Relaxed point defects in PbC2N2S2 (C2/c)

Each is one defect in a periodic cell, named by the atoms that it adds and removes. Nearby atoms may have rearranged, and its site needn't be the most stable one. Unless it was free, the lattice is the bulk crystal's, which may come from another functional.

One interstitial C atom (C17N16Pb8S16, charge +3, atomic moments summing to 0.6 μB), relaxed in r2SCAN+rVV10:
57
Lattice="-0.3019 6.5355 8.0984 0.3019 6.5355 -8.0984 -9.6938 6.5355 -0.0459" pbc="T T T"
Pb -4.524 10.358 -5.913
Pb -0.026 7.356 -5.553
C -3.513 7.393 -4.852
C -8.322 10.837 -4.941
N -4.101 8.348 -4.461
N -8.953 11.735 -4.486
N -5.295 11.102 -3.512
N -0.567 7.985 -3.378
C -5.882 12.066 -3.13
C -1.219 8.922 -3.041
S -2.03 3.783 -2.589
S -6.705 13.345 -2.604
S -2.1 10.15 -2.52
Pb -4.841 9.083 -2.084
Pb -0.044 5.891 -1.903
S -7.811 16.579 -1.805
S -2.905 13.383 -1.154
S -7.767 9.998 -1.143
S -2.752 7.063 -0.997
C -8.541 15.382 -1.024
C -8.321 8.6 -0.727
C -3.783 12.079 -0.744
C -3.629 5.747 -0.641
N -9.096 14.466 -0.506
N -4.282 4.796 -0.361
N -8.818 7.541 -0.392
N -4.395 11.113 -0.424
C -8.558 6.292 0.05
S -6.895 5.672 0.177
N -9.571 18.526 0.26
N -0.581 5.123 0.524
C -6.123 7.107 0.541
N -5.497 14.965 0.55
N -5.532 8.106 0.693
C -0.571 11.065 0.652
C -6.092 13.983 0.848
C -1.21 4.174 0.853
S -1.587 9.961 1.092
S -2.079 2.869 1.262
S -6.938 12.66 1.254
Pb -9.596 13.799 1.822
Pb -5.015 10.446 2.194
S -7.778 16.167 2.49
S -7.743 9.29 2.694
S -2.988 12.657 2.695
S -2.749 6.134 3.029
C -8.653 10.573 3.077
N -9.315 11.522 3.327
C -3.646 7.445 3.39
N -4.308 8.396 3.638
N -0.704 8.31 4.42
N -5.672 11.296 4.516
C -6.337 12.261 4.721
C -1.388 9.165 4.884
S -7.261 13.563 4.97
Pb -0.705 6.017 5.325
Pb -5.135 9.156 6.166

One interstitial Pb atom (C16N16Pb9S16, charge +2), loosely relaxed in r2SCAN+rVV10:
57
Lattice="-0.3019 6.5355 8.0984 0.3019 6.5355 -8.0984 -9.6938 6.5355 -0.0459" pbc="T T T"
Pb -4.619 10.507 -6.142
Pb 0.192 7.242 -6.048
S -7.39 9.524 -5.487
C -3.592 7.553 -5.066
C -8.253 10.745 -4.885
N -4.153 8.491 -4.602
N -8.886 11.666 -4.484
N -0.472 7.915 -3.59
N -5.283 11.276 -3.609
C -5.912 12.197 -3.206
C -1.103 8.757 -3.05
S -6.785 13.446 -2.659
S -1.788 3.506 -2.496
S -3.14 6.455 -2.257
Pb -4.973 9.147 -2.254
S -1.976 9.852 -2.223
Pb -9.509 12.27 -2.129
S -2.825 13.344 -1.328
S -7.686 16.603 -1.316
C -3.881 5.445 -1.23
S -7.669 10.108 -1.234
C -8.521 8.793 -0.815
C -3.668 12.051 -0.844
C -8.645 15.446 -0.728
N -4.412 4.658 -0.527
N -9.115 7.825 -0.484
N -4.254 11.079 -0.495
N -9.354 14.586 -0.31
Pb -2.235 7.697 0.163
N -4.921 8.137 0.375
N -0.842 5.346 0.483
N -0.524 11.576 0.526
N -5.481 14.876 0.479
C -5.731 7.339 0.745
C -1.32 4.302 0.804
C -6.076 13.896 0.777
S -6.9 12.545 1.143
S -2.039 2.925 1.238
C -1.118 10.769 1.152
S -6.799 6.255 1.265
Pb -4.953 10.425 2.027
S -1.9 9.748 2.14
S -3.101 12.837 2.403
Pb -9.357 13.567 2.463
S -7.785 9.256 2.615
S -2.862 6.174 2.785
C -8.702 10.463 3.176
C -3.79 7.401 3.302
N -4.446 8.323 3.648
N -9.373 11.348 3.595
N -5.768 11.113 4.417
N -0.632 7.844 4.673
C -6.403 12.08 4.67
S -7.276 13.399 5.034
C -1.24 8.784 5.064
Pb -5.118 9.017 6.077
Pb -0.278 5.754 6.206

One interstitial Pb atom (C16N16Pb9S16, charge +1, atomic moments summing to 0.5 μB), loosely relaxed in r2SCAN+rVV10:
57
Lattice="-0.3019 6.5355 8.0984 0.3019 6.5355 -8.0984 -9.6938 6.5355 -0.0459" pbc="T T T"
Pb 0.197 7.242 -6.08
Pb -4.703 10.431 -6.097
C -3.618 7.522 -4.999
C -8.26 10.69 -4.863
N -4.191 8.451 -4.533
N -8.856 11.647 -4.49
N -0.452 7.895 -3.622
N -5.281 11.257 -3.565
C -1.047 8.843 -3.227
C -5.911 12.185 -3.183
S -6.788 13.444 -2.658
S -1.871 10.092 -2.611
S -1.771 3.407 -2.437
S -3.009 6.381 -2.195
Pb -4.862 9.168 -2.124
Pb -9.555 12.289 -2.112
S -7.619 10.136 -1.306
S -2.812 13.329 -1.33
S -7.655 16.62 -1.288
C -3.775 5.404 -1.144
C -8.495 8.858 -0.837
C -3.645 12.047 -0.813
C -8.656 15.439 -0.831
N -4.357 4.628 -0.467
N -9.119 7.911 -0.491
N -9.381 14.55 -0.505
N -4.234 11.085 -0.436
Pb -2.41 8.077 0.023
N -0.623 5.13 0.467
N -5.185 8.213 0.487
N -0.531 11.596 0.49
N -5.45 14.837 0.479
C -1.219 4.17 0.838
C -5.91 7.323 0.809
C -6.074 13.881 0.796
C -1.115 10.824 1.17
S -6.95 12.584 1.217
S -2.059 2.886 1.34
S -6.911 6.141 1.259
Pb -5.004 10.467 2.093
Pb -9.675 13.562 2.133
S -1.88 9.854 2.229
S -3.11 12.819 2.46
S -7.783 9.311 2.62
S -2.998 6.117 2.667
S -7.755 15.93 2.707
C -8.668 10.554 3.164
C -3.833 7.367 3.265
N -4.43 8.319 3.647
N -9.308 11.472 3.556
N -5.717 11.104 4.474
N -0.68 7.779 4.562
C -6.315 12.074 4.807
C -1.259 8.707 5.024
S -7.131 13.39 5.275
Pb -5.068 8.981 6.101
Pb -9.859 12.335 6.082

N in place of one S atom (C16N17Pb8S15, charge -1), loosely relaxed in r2SCAN+rVV10:
56
Lattice="-0.3019 6.5355 8.0984 0.3019 6.5355 -8.0984 -9.6938 6.5355 -0.0459" pbc="T T T"
Pb -4.627 10.331 -6.023
Pb -9.002 14.18 -6.006
C -3.558 7.435 -4.882
C -8.323 10.71 -4.912
N -4.15 8.403 -4.5
N -8.909 11.656 -4.509
N -5.275 11.289 -3.639
N -0.35 8.066 -3.546
C -5.895 12.235 -3.287
C -1.011 8.985 -3.195
S -6.758 13.513 -2.791
S -1.883 3.61 -2.701
S -6.727 6.911 -2.689
S -1.909 10.23 -2.696
Pb 0.068 5.913 -2.059
Pb -4.751 9.185 -2.015
S -2.787 6.913 -1.389
S -7.58 10.263 -1.434
S -2.79 13.393 -1.378
S -7.596 16.649 -1.415
C -3.63 5.631 -0.871
C -8.433 9.008 -0.874
C -8.491 15.414 -0.871
C -3.715 12.171 -0.848
N -4.23 4.683 -0.49
N -9.04 8.074 -0.47
N -4.37 11.254 -0.482
N -9.121 14.481 -0.506
N -0.604 5.072 0.413
N -5.465 8.291 0.37
N -0.474 11.608 0.406
N -5.383 14.859 0.436
C -6.052 7.332 0.747
C -1.194 4.125 0.814
C -1.12 10.709 0.832
C -6.042 13.947 0.813
S -6.894 6.058 1.261
S -6.966 12.745 1.346
S -1.995 2.834 1.376
S -2.035 9.508 1.426
Pb -0.099 7.056 2.137
Pb -5.472 10.268 2.087
N -7.936 9.686 2.506
S -2.986 6.157 2.644
S -7.803 15.964 2.625
S -3.051 12.696 2.688
C -8.572 10.631 3.022
C -3.871 7.401 3.173
N -9.195 11.57 3.503
N -4.53 8.31 3.557
N -0.694 7.937 4.533
N -5.682 11.166 4.504
C -1.316 8.879 4.893
C -6.24 12.144 4.876
Pb -9.811 12.302 5.98
Pb -5.002 9.1 6.101

N in place of one C atom (C15N17Pb8S16, charge +1), relaxed in r2SCAN+rVV10:
56
Lattice="-0.3019 6.5355 8.0984 0.3019 6.5355 -8.0984 -9.6938 6.5355 -0.0459" pbc="T T T"
Pb 0.216 7.181 -6.059
Pb -4.635 10.412 -6.098
C -3.525 7.404 -4.915
C -8.371 10.655 -4.927
N -4.156 8.336 -4.539
N -8.999 11.581 -4.528
N -5.277 11.245 -3.603
N -0.362 7.972 -3.544
C -1.006 8.899 -3.176
C -5.891 12.193 -3.243
S -6.759 13.474 -2.757
S -1.907 3.687 -2.735
S -6.744 6.86 -2.663
S -1.899 10.14 -2.651
Pb -9.596 12.303 -2.168
Pb -4.754 9.106 -2.07
S -2.796 6.87 -1.409
S -7.647 10.147 -1.425
S -7.563 16.893 -1.358
S -2.787 13.489 -1.309
C -3.67 5.623 -0.864
C -8.538 8.912 -0.89
N -8.393 15.67 -0.878
C -3.652 12.195 -0.843
N -4.295 4.688 -0.483
N -9.174 7.986 -0.504
N -4.27 11.248 -0.497
N -9.005 14.777 -0.511
N -5.423 8.356 0.441
N -5.487 14.918 0.395
N -0.567 5.085 0.46
N -0.547 11.607 0.454
C -1.189 4.147 0.836
C -6.045 7.417 0.815
C -1.177 10.667 0.817
C -6.092 13.961 0.754
S -6.951 12.676 1.226
S -2.046 9.398 1.306
S -2.054 2.887 1.369
S -6.912 6.162 1.35
Pb -4.922 10.441 1.966
Pb -0.139 7.069 2.173
S -7.815 9.443 2.649
S -7.815 15.947 2.607
S -2.935 6.112 2.711
S -2.948 12.689 2.657
C -3.776 7.403 3.207
C -8.679 10.696 3.185
N -4.387 8.354 3.566
N -9.302 11.628 3.58
N -0.749 7.987 4.507
N -5.569 11.219 4.461
C -1.359 8.941 4.86
C -6.183 12.155 4.858
Pb -4.985 9.127 6.007
Pb -0.364 5.98 6.125

N in place of one Pb atom (C16N17Pb7S16, charge +1), loosely relaxed in r2SCAN+rVV10:
56
Lattice="-0.3019 6.5355 8.0984 0.3019 6.5355 -8.0984 -9.6938 6.5355 -0.0459" pbc="T T T"
N -8.377 12.703 -6.93
Pb -4.331 10.194 -6.031
C -3.51 7.312 -4.844
C -8.218 10.422 -4.737
N -4.09 8.278 -4.447
N -8.857 11.253 -4.201
N -5.256 11.208 -3.662
N -0.536 7.943 -3.492
C -5.872 12.168 -3.325
C -1.143 8.857 -3.057
S -6.737 13.455 -2.882
S -6.854 6.905 -2.652
S -1.993 3.702 -2.618
S -1.991 10.112 -2.439
Pb -9.6 12.386 -2.156
Pb -4.931 9.222 -2.136
S -7.767 16.708 -1.577
S -2.834 13.492 -1.211
S -2.942 6.99 -1.141
C -8.502 9.045 -0.971
S -7.552 10.363 -1.012
C -8.477 15.398 -0.962
N -9.171 8.074 -0.921
C -3.745 12.209 -0.834
C -3.821 5.71 -0.718
N -4.387 11.259 -0.527
N -8.995 14.422 -0.534
N -4.467 4.754 -0.42
N -5.394 14.864 0.426
N -0.686 5.113 0.453
S -1.744 9.864 0.624
N -5.723 8.145 0.663
S -7.055 5.655 0.824
C -6.364 7.174 0.779
C -6.033 13.947 0.823
C -1.241 4.147 0.871
C -0.662 10.949 0.92
N -9.482 18.305 0.971
S -1.916 2.804 1.45
S -6.939 12.742 1.395
Pb -0.17 7.127 1.842
Pb -5.14 10.561 2.129
S -7.691 15.842 2.531
S -2.968 6.197 2.697
S -7.957 9.457 2.717
S -2.976 12.599 2.694
C -8.731 10.796 3.12
C -3.797 7.496 3.184
N -9.339 11.786 3.405
N -4.385 8.462 3.545
N -0.895 8.101 4.335
N -5.628 11.303 4.47
C -1.489 9.012 4.815
C -6.265 12.225 4.86
Pb -0.365 6.154 5.719
Pb -5.116 9.175 6.053

N in place of one Pb atom (C16N17Pb7S16, charge -1, atomic moments summing to 1.3 μB), loosely relaxed in r2SCAN+rVV10:
56
Lattice="-0.3019 6.5355 8.0984 0.3019 6.5355 -8.0984 -9.6938 6.5355 -0.0459" pbc="T T T"
Pb -4.551 10.418 -6.095
C -3.555 7.41 -4.864
C -8.31 10.572 -4.853
N -4.135 8.386 -4.498
N -8.967 11.439 -4.398
N -5.233 11.307 -3.622
N -0.444 8.017 -3.441
C -5.872 12.245 -3.277
C -1.05 8.968 -3.096
S -6.756 13.51 -2.796
S -1.958 3.666 -2.734
S -6.706 6.915 -2.589
S -1.901 10.259 -2.6
Pb -9.582 12.447 -2.208
Pb -4.731 9.248 -2.057
S -2.81 6.907 -1.412
S -7.652 16.757 -1.364
S -2.754 13.517 -1.252
S -7.414 10.491 -1.085
N -9.082 8.241 -0.995
C -8.376 9.183 -1.03
C -3.653 5.646 -0.866
C -8.473 15.463 -0.855
C -3.637 12.245 -0.787
N -4.259 4.695 -0.494
N -9.062 14.5 -0.489
N -4.273 11.308 -0.433
N -0.611 5.09 0.449
N -5.317 8.347 0.431
N -5.389 14.868 0.398
N -0.021 12.354 0.518
C -5.939 7.41 0.831
N -0.668 11.386 0.784
C -6.006 13.966 0.849
C -1.209 4.145 0.867
C -1.36 10.422 1.044
S -2.275 9.165 1.27
S -2 2.876 1.444
S -6.802 6.187 1.405
S -6.878 12.781 1.519
Pb -9.732 13.569 1.831
Pb -5.169 10.395 2.03
S -7.91 9.36 2.627
S -7.736 15.907 2.589
S -2.967 6.119 2.713
S -3.051 12.651 2.737
C -8.633 10.696 3.125
C -3.839 7.376 3.232
N -9.189 11.691 3.482
N -4.452 8.325 3.593
N -0.829 8.026 4.338
N -5.648 11.226 4.492
C -1.436 8.952 4.77
C -6.214 12.184 4.9
Pb -9.845 12.669 5.828
Pb -5.09 9.175 6.071

N in place of one Pb atom (C16N17Pb7S16, charge -3), loosely relaxed in r2SCAN+rVV10:
56
Lattice="-0.3019 6.5355 8.0984 0.3019 6.5355 -8.0984 -9.6938 6.5355 -0.0459" pbc="T T T"
Pb -4.501 10.364 -6.001
C -3.473 7.351 -4.919
C -8.229 10.535 -4.781
N -4.044 8.307 -4.494
N -8.875 11.434 -4.377
N -5.2 11.246 -3.56
N -0.465 7.972 -3.401
C -5.827 12.191 -3.225
C -1.044 8.959 -3.119
S -1.968 3.721 -2.681
S -1.859 10.319 -2.741
S -6.706 13.458 -2.73
S -6.631 6.954 -2.535
Pb -9.537 12.408 -2.139
S -2.843 6.728 -1.694
Pb -4.481 9.217 -1.735
S -2.744 13.597 -1.351
S -7.607 16.807 -1.396
S -7.426 10.417 -1.076
C -8.416 9.135 -0.967
C -3.686 5.599 -0.912
N -9.129 8.199 -0.885
C -8.391 15.474 -0.934
C -3.678 12.383 -0.846
N -8.934 14.474 -0.609
N -4.371 11.497 -0.475
N -4.286 4.712 -0.403
N -0.347 12.061 0.346
N -0.71 5.215 0.38
N -5.329 14.913 0.409
N -5.464 8.296 0.474
N -0.79 10.996 0.65
S -2.692 9.127 0.812
C -5.972 14.007 0.837
C -1.26 4.274 0.85
C -6.056 7.343 0.877
C -1.152 9.88 1.072
S -6.911 6.12 1.439
S -1.952 2.967 1.51
S -6.875 12.843 1.466
Pb -0.299 7.567 1.797
Pb -4.989 10.408 2.017
S -2.928 12.643 2.611
S -7.906 9.471 2.716
S -7.666 15.818 2.755
S -2.988 6.129 2.884
C -8.628 10.853 3.144
C -3.882 7.396 3.308
N -9.176 11.865 3.44
N -4.503 8.354 3.633
N -0.816 8.149 4.298
N -5.56 11.284 4.515
C -1.439 9.043 4.761
C -6.14 12.229 4.936
Pb -9.849 12.635 5.991
Pb -5.087 9.202 6.078

N in place of one Pb atom (C16N17Pb7S16, charge -2, atomic moments summing to 0.6 μB), loosely relaxed in r2SCAN+rVV10:
56
Lattice="-0.3019 6.5355 8.0984 0.3019 6.5355 -8.0984 -9.6938 6.5355 -0.0459" pbc="T T T"
Pb -4.575 10.43 -6.101
C -3.524 7.404 -4.892
C -8.24 10.528 -4.784
N -4.11 8.366 -4.501
N -8.902 11.415 -4.377
N -5.244 11.306 -3.609
N -0.448 7.992 -3.461
C -5.878 12.245 -3.263
C -1.055 8.935 -3.094
S -6.764 13.508 -2.78
S -1.99 3.692 -2.725
S -1.899 10.22 -2.564
S -6.694 6.879 -2.537
Pb -9.583 12.438 -2.209
Pb -4.742 9.23 -2.053
S -2.839 6.903 -1.455
S -2.809 13.525 -1.348
S -7.668 16.772 -1.33
S -7.426 10.51 -1.073
N -9.059 8.235 -0.998
C -8.37 9.189 -1.029
C -3.683 5.657 -0.877
C -8.464 15.443 -0.87
C -3.658 12.253 -0.838
N -4.286 4.713 -0.483
N -4.268 11.305 -0.466
N -9.033 14.457 -0.539
N -0.673 5.154 0.427
N -5.352 8.339 0.414
N -0.222 12.337 0.391
N -5.36 14.901 0.39
N -0.729 11.323 0.738
C -1.247 4.198 0.847
C -5.97 7.409 0.833
C -5.98 13.99 0.832
C -1.026 10.18 1.107
S -2.325 9.194 1.298
S -2.004 2.908 1.429
S -6.845 6.203 1.421
S -6.839 12.792 1.481
Pb -0.185 7.191 1.884
Pb -4.982 10.384 1.941
S -7.902 9.442 2.647
S -2.994 12.682 2.665
S -7.66 15.818 2.759
S -2.962 6.048 2.858
C -8.66 10.77 3.126
C -3.84 7.34 3.276
N -9.235 11.758 3.468
N -4.463 8.3 3.586
N -0.831 8.066 4.36
N -5.58 11.257 4.473
C -1.45 8.986 4.781
C -6.177 12.185 4.906
Pb -9.889 12.66 5.898
Pb -5.123 9.178 6.044

S in place of one N atom (C16N15Pb8S17, charge +1), loosely relaxed in r2SCAN+rVV10:
56
Lattice="-0.3019 6.5355 8.0984 0.3019 6.5355 -8.0984 -9.6938 6.5355 -0.0459" pbc="T T T"
Pb 0.199 7.193 -6.066
Pb -4.61 10.416 -6.108
C -3.503 7.419 -4.942
C -8.354 10.649 -4.942
N -4.118 8.359 -4.559
N -8.992 11.589 -4.589
N -0.445 7.959 -3.643
N -5.271 11.25 -3.624
C -1.062 8.898 -3.263
C -5.893 12.185 -3.244
S -1.944 3.674 -2.751
S -6.747 6.948 -2.836
S -1.922 10.148 -2.703
S -6.77 13.439 -2.705
Pb -9.598 12.244 -2.278
Pb -4.747 9.104 -2.095
S -2.796 6.873 -1.447
S -7.646 10.152 -1.426
S -2.784 13.477 -1.324
S -7.368 17.062 -1.247
C -3.662 5.631 -0.879
C -8.526 8.908 -0.894
C -8.298 15.876 -0.896
C -3.649 12.192 -0.841
N -4.28 4.695 -0.491
N -9.155 7.979 -0.505
N -4.266 11.246 -0.49
S -9.298 14.762 -0.533
N -5.411 8.352 0.413
N -5.45 14.882 0.405
N -0.548 5.139 0.469
N -0.603 11.594 0.472
C -1.168 4.191 0.824
C -6.034 7.419 0.798
C -6.065 13.936 0.773
C -1.233 10.672 0.877
S -2.038 2.92 1.327
S -6.927 12.657 1.259
S -6.898 6.177 1.372
S -2.076 9.419 1.443
Pb -4.922 10.438 1.957
Pb -9.78 13.536 2.288
S -2.952 12.694 2.617
S -2.936 6.106 2.717
S -7.787 9.384 2.692
S -7.787 15.927 2.655
C -3.795 7.381 3.221
C -8.651 10.629 3.239
N -4.415 8.327 3.576
N -9.28 11.548 3.655
N -5.541 11.257 4.46
N -0.765 7.957 4.596
C -6.161 12.214 4.788
C -1.385 8.919 4.903
Pb -4.998 9.125 5.994
Pb -0.346 5.946 6.199

S in place of one C atom (C15N16Pb8S17, charge +2), relaxed in r2SCAN+rVV10:
56
Lattice="-0.3019 6.5355 8.0984 0.3019 6.5355 -8.0984 -9.6938 6.5355 -0.0459" pbc="T T T"
Pb -4.433 10.277 -6.059
Pb 0.072 7.16 -5.977
C -3.49 7.339 -4.885
C -8.447 10.664 -4.886
N -4.081 8.297 -4.508
N -9.073 11.576 -4.45
N -5.276 11.161 -3.597
N -0.399 7.966 -3.525
C -5.886 12.14 -3.317
C -1.05 8.905 -3.197
S -6.749 13.476 -3.011
S -1.937 10.171 -2.728
S -1.899 3.718 -2.645
Pb -4.728 9.142 -2.112
Pb -9.551 12.339 -2.063
S -2.729 6.91 -1.364
S -7.633 10.109 -1.373
S -2.823 13.488 -1.337
S -8.142 15.695 -1.089
C -3.694 12.202 -0.856
C -3.565 5.648 -0.807
C -8.504 8.855 -0.845
N -9.114 7.912 -0.456
N -4.309 11.254 -0.504
N -4.162 4.7 -0.411
N -8.934 14.748 -0.311
N -5.567 8.035 0.429
N -5.494 14.941 0.396
N -0.574 5.072 0.522
N -0.609 11.604 0.459
C -6.188 7.06 0.616
C -6.094 13.969 0.732
C -1.227 10.653 0.813
C -1.184 4.119 0.867
S -7.082 5.729 1.112
S -6.992 12.69 1.127
S -2.052 2.825 1.333
S -2.088 9.378 1.305
Pb -4.996 10.458 2.024
Pb -0.128 7.145 2.194
S -7.841 9.413 2.552
S -7.871 16.009 2.567
S -2.951 6.172 2.721
S -2.961 12.597 2.68
C -3.795 7.457 3.211
C -8.681 10.65 3.179
N -4.4 8.419 3.56
N -9.285 11.57 3.622
N -5.639 11.264 4.422
N -0.755 8.032 4.545
C -6.239 12.253 4.703
C -1.365 8.978 4.916
S -7.088 13.573 5.079
Pb -4.926 9.232 5.993
Pb -0.386 6.01 6.124
S -7.53 11.186 7.434

S in place of one C atom (C15N16Pb8S17, charge +1, atomic moments summing to 0.7 μB), loosely relaxed in r2SCAN+rVV10:
56
Lattice="-0.3019 6.5355 8.0984 0.3019 6.5355 -8.0984 -9.6938 6.5355 -0.0459" pbc="T T T"
Pb -4.556 10.358 -6.085
Pb 0.19 7.16 -6.032
C -8.41 10.639 -4.959
C -3.521 7.386 -4.894
N -4.137 8.329 -4.517
N -9.041 11.552 -4.54
N -0.481 7.931 -3.599
N -5.268 11.185 -3.613
C -5.894 12.153 -3.33
C -1.091 8.885 -3.24
S -6.782 13.457 -2.986
S -6.759 6.959 -2.774
S -1.932 3.661 -2.697
S -1.904 10.173 -2.701
Pb -4.737 9.165 -2.061
Pb 0.055 5.815 -2.026
S -2.77 6.888 -1.37
S -7.637 10.165 -1.425
S -2.803 13.472 -1.412
S -8.41 15.539 -1.267
C -8.504 8.923 -0.868
C -3.666 12.211 -0.87
C -3.628 5.627 -0.836
S -7.418 17.15 -0.683
N -4.239 4.681 -0.462
N -9.125 7.99 -0.473
N -4.285 11.276 -0.486
N -9.06 14.516 -0.412
N -5.41 8.354 0.435
N -5.412 14.839 0.414
N -0.576 5.061 0.473
N -0.644 11.654 0.459
C -1.189 4.117 0.849
C -6.027 7.413 0.803
C -1.239 10.69 0.814
C -6.047 13.904 0.773
S -2.077 9.396 1.308
S -6.94 12.645 1.262
S -2.047 2.847 1.37
S -6.879 6.153 1.369
Pb -4.935 10.466 1.991
Pb -0.101 7.137 2.09
S -7.821 9.437 2.647
S -7.835 15.943 2.563
S -2.954 6.157 2.658
S -2.961 12.665 2.673
C -3.799 7.425 3.195
C -8.671 10.69 3.21
N -4.401 8.374 3.577
N -9.288 11.621 3.612
N -0.72 8.005 4.536
N -5.606 11.245 4.495
C -6.219 12.198 4.847
C -1.359 8.938 4.894
Pb -5.006 9.17 5.989
Pb -0.253 6.021 6.085

S in place of one Pb atom (C16N16Pb7S17, charge +2), loosely relaxed in r2SCAN+rVV10:
56
Lattice="-0.3019 6.5355 8.0984 0.3019 6.5355 -8.0984 -9.6938 6.5355 -0.0459" pbc="T T T"
Pb -4.822 10.31 -6.092
S -2.589 6.183 -5.316
C -3.518 7.431 -4.915
C -8.321 10.653 -4.915
N -4.143 8.4 -4.61
N -8.893 11.572 -4.449
N -5.34 11.171 -3.665
N -0.434 8.045 -3.603
C -1.073 8.973 -3.239
C -5.912 12.12 -3.236
S -1.965 10.257 -2.797
S -1.88 3.578 -2.558
S -6.723 13.361 -2.595
Pb -0.045 6.041 -2.246
Pb -4.626 9.097 -2.143
S -7.64 10.192 -1.487
S -2.804 13.412 -1.421
S -7.691 16.69 -1.448
S -2.778 6.954 -1.182
C -3.651 12.144 -0.884
C -8.587 15.465 -0.888
C -3.676 5.652 -0.813
C -8.359 9.136 -0.624
N -4.291 4.683 -0.516
N -4.264 11.194 -0.517
N -9.231 14.543 -0.508
N -8.954 8.249 -0.014
N -0.594 5.005 0.413
N -5.458 8.31 0.372
N -0.471 11.733 0.397
N -5.456 14.821 0.427
C -6.14 7.46 0.825
C -6.082 13.871 0.769
C -1.027 4.009 0.868
C -1.08 10.839 0.874
S -6.963 12.604 1.26
S -7.167 6.373 1.495
S -9.254 7.886 1.542
S -1.612 2.643 1.564
S -1.921 9.625 1.561
Pb -0.141 7.316 1.971
Pb -4.699 10.563 1.991
S -7.819 15.946 2.496
S -2.968 6.168 2.597
S -7.896 9.1 2.796
C -3.813 7.429 3.149
C -8.785 10.452 3.151
N -4.43 8.372 3.531
N -9.308 11.453 3.467
N -5.807 11.087 4.366
N -0.649 7.99 4.524
C -6.333 12.084 4.749
C -1.297 8.896 4.936
S -7.116 13.4 5.249
Pb -5.057 9.121 5.995
Pb -0.332 5.759 6.084

S in place of one Pb atom (C16N16Pb7S17, charge +1, atomic moments summing to 0.7 μB), loosely relaxed in r2SCAN+rVV10:
56
Lattice="-0.3019 6.5355 8.0984 0.3019 6.5355 -8.0984 -9.6938 6.5355 -0.0459" pbc="T T T"
Pb -4.899 10.391 -6.071
C -3.532 7.461 -4.94
C -8.397 10.656 -4.942
N -4.158 8.411 -4.585
N -8.986 11.573 -4.494
N -0.407 8.021 -3.615
N -5.353 11.176 -3.633
C -1.035 8.965 -3.279
C -5.933 12.129 -3.225
S -1.93 10.256 -2.865
S -6.733 6.931 -2.739
S -1.886 3.58 -2.559
S -6.744 13.386 -2.62
Pb 0.022 6.038 -2.266
Pb -4.631 9.077 -2.059
S -7.679 10.082 -1.666
S -2.804 13.392 -1.453
S -7.638 16.725 -1.394
S -2.739 6.933 -1.179
C -3.644 12.139 -0.875
C -8.547 15.482 -0.881
C -3.615 5.629 -0.77
C -8.422 9.095 -0.722
N -4.21 4.654 -0.452
N -4.25 11.197 -0.479
N -9.193 14.556 -0.519
N -9.025 8.245 -0.096
N -0.576 11.476 0.269
N -5.484 8.367 0.414
N -5.448 14.852 0.424
N -0.558 4.948 0.496
C -6.155 7.475 0.811
C -1.201 10.638 0.811
C -6.073 13.903 0.771
C -1.016 3.941 0.891
S -6.946 12.636 1.271
S -1.692 2.52 1.407
S -7.146 6.314 1.372
S -9.526 7.841 1.399
S -2.053 9.485 1.585
Pb -0.163 7.26 2.022
Pb -4.799 10.523 1.993
S -7.874 15.939 2.518
S -2.998 6.128 2.637
S -2.908 12.777 2.666
S -7.699 9.38 2.913
C -3.843 7.394 3.181
C -8.601 10.668 3.276
N -4.45 8.342 3.563
N -9.259 11.615 3.551
N -0.685 7.987 4.5
N -5.554 11.246 4.502
C -1.323 8.896 4.919
C -6.165 12.196 4.87
Pb -5.052 9.145 6.021
Pb -0.271 5.743 6.064

C in place of one N atom (C17N15Pb8S16, charge -1), loosely relaxed in r2SCAN+rVV10:
56
Lattice="-0.3019 6.5355 8.0984 0.3019 6.5355 -8.0984 -9.6938 6.5355 -0.0459" pbc="T T T"
Pb 0.222 7.153 -6.092
Pb -4.627 10.459 -6.092
C -8.327 10.698 -4.955
C -3.51 7.422 -4.905
N -8.941 11.656 -4.63
N -4.128 8.361 -4.526
N -0.45 8.014 -3.653
N -5.256 11.255 -3.632
C -1.064 8.947 -3.255
C -5.881 12.185 -3.238
S -1.956 3.63 -2.689
S -6.749 6.94 -2.747
S -1.921 10.199 -2.699
S -6.737 13.423 -2.66
Pb -4.806 9.205 -2.036
Pb 0.057 6.05 -1.926
S -7.629 10.198 -1.392
S -2.83 13.419 -1.396
S -7.609 16.731 -1.407
S -2.815 6.957 -1.35
C -8.469 8.923 -0.863
C -3.684 12.166 -0.85
C -8.484 15.452 -0.89
C -3.666 5.678 -0.847
N -4.285 4.735 -0.481
N -9.081 7.979 -0.487
N -4.3 11.225 -0.465
C -9.141 14.46 -0.5
N -5.406 8.342 0.416
N -5.403 14.872 0.437
N -0.575 5.066 0.458
N -0.589 11.62 0.45
C -1.203 4.134 0.832
C -6.026 7.404 0.794
C -1.205 10.687 0.84
C -6.022 13.939 0.823
S -6.895 6.153 1.33
S -2.076 2.876 1.35
S -2.057 9.434 1.415
S -6.874 12.686 1.393
Pb -9.69 13.807 1.763
Pb -4.92 10.416 2.025
S -7.753 9.369 2.633
S -2.978 6.165 2.655
S -2.957 12.693 2.663
S -7.755 15.94 2.704
C -3.868 7.403 3.184
C -8.626 10.611 3.2
N -4.495 8.338 3.561
N -9.255 11.53 3.598
N -5.552 11.28 4.469
N -0.732 7.965 4.585
C -6.179 12.215 4.839
C -1.38 8.895 4.933
Pb -9.859 12.406 5.962
Pb -5.133 9.196 6.065
